Relaxed surfaces of MoRePaU3 (P3m1)

Miller indices refer to the conventional cell with roughly a = 4.8 Å, c = 5.5 Å. A slab's termination, or an adsorbate's site, needn't be the most stable one. Unless it was free, the lattice is the bulk crystal's, which may come from another functional.

A (10-11) slab (5 Mo, 5 Pa, 5 Re and 15 U atoms), relaxed in r2SCAN+rVV10 with the first 12 atoms held:
30
Lattice="4.8008 0 0 2.4004 6.8849 0 0 0 30.9474" pbc="T T F"
U 2.4 1.352 12.704
Mo 2.4 6.083 12.81
U 4.801 4.375 13.256
U 2.4 3.562 14.378
Re 4.801 1.393 14.473
Pa 4.801 6.568 14.917
U 2.4 5.727 16.018
Mo 4.801 3.572 16.124
U 2.4 1.865 16.569
U 4.801 1.051 17.692
Re 4.801 5.767 17.787
Pa 2.4 4.058 18.231
U 4.801 1.424 7.839
Pa 2.4 4.463 7.849
Re 4.801 6.48 8.315
U 4.801 3.684 8.923
Mo 2.4 1.978 9.588
U 2.4 6.781 9.961
Re 2.4 4.057 11.109
U 4.801 6.059 11.099
Pa 4.801 2.186 11.551
U 4.801 3.196 19.346
Mo 2.4 1.072 19.468
U 2.4 6.268 19.847
U 4.801 5.494 20.887
Re 2.4 3.231 21.193
Pa 4.801 1.619 21.783
U 2.4 0.545 22.605
Mo 2.4 5.498 22.739
U 4.801 4.056 22.981

A (01-12) slab (5 Mo, 5 Pa, 5 Re and 15 U atoms), relaxed in r2SCAN+rVV10 with the first 12 atoms held:
30
Lattice="4.8008 0 0 0 9.9629 0 0 0 25.4288" pbc="T T F"
Re 2.4 4.88 10.654
Mo 0 9.856 10.661
U 0 3.117 10.808
U 2.4 8.114 10.785
U 2.4 0.448 12.336
Pa 0 5.433 12.33
Re 0 8.35 12.944
Mo 2.4 3.363 12.952
U 0 1.621 13.075
U 2.4 6.587 13.099
U 0 3.918 14.626
Pa 2.4 8.903 14.62
Pa 0 8.49 7.741
U 2.4 3.659 7.823
Mo 2.4 6.316 8.366
Re 0 1.333 8.456
U 0 4.676 8.479
U 2.4 9.639 8.515
Pa 2.4 1.985 9.994
U 0 6.955 9.985
Re 2.4 1.98 15.249
Mo 0 6.932 15.157
U 2.4 5.156 15.278
U 0 0.179 15.408
U 2.4 6.975 17.233
Mo 2.4 0.129 17.339
Re 0 5.141 17.277
U 2.4 3.704 17.428
Pa 0 2.047 17.458
U 0 8.421 17.463

A (01-11) slab (5 Mo, 5 Pa, 5 Re and 15 U atoms), relaxed in r2SCAN+rVV10 with the first 12 atoms held:
30
Lattice="4.8008 0 0 -2.4004 6.8849 0 0 0 30.9829" pbc="T T F"
U 2.4 5.347 12.738
Re 2.4 0.176 13.178
U 0 2.322 13.291
U 2.4 3.182 14.378
Mo 0 4.866 14.841
Pa 0 0.141 14.944
U 2.4 0.973 16.052
Re 0 2.687 16.492
U 2.4 4.833 16.605
U 0 5.693 17.692
Mo 0 0.492 18.155
Pa 2.4 2.651 18.258
U 0 5.182 7.983
Pa 2.4 2.293 8.104
Mo 2.4 6.858 8.437
U 0 2.998 9.188
Re 2.4 4.598 9.837
U 0 6.812 10.02
U 0 0.643 11.14
Mo 2.4 2.33 11.445
Pa 0 4.498 11.619
U 0 3.51 19.377
Re 2.4 5.269 19.814
U 2.4 0.425 19.904
U 0 1.278 20.92
Mo 2.4 3.234 21.434
Pa 0 5.044 21.905
U 2.4 6.275 22.696
Re 2.4 1.002 22.874
U 0 2.579 23.112
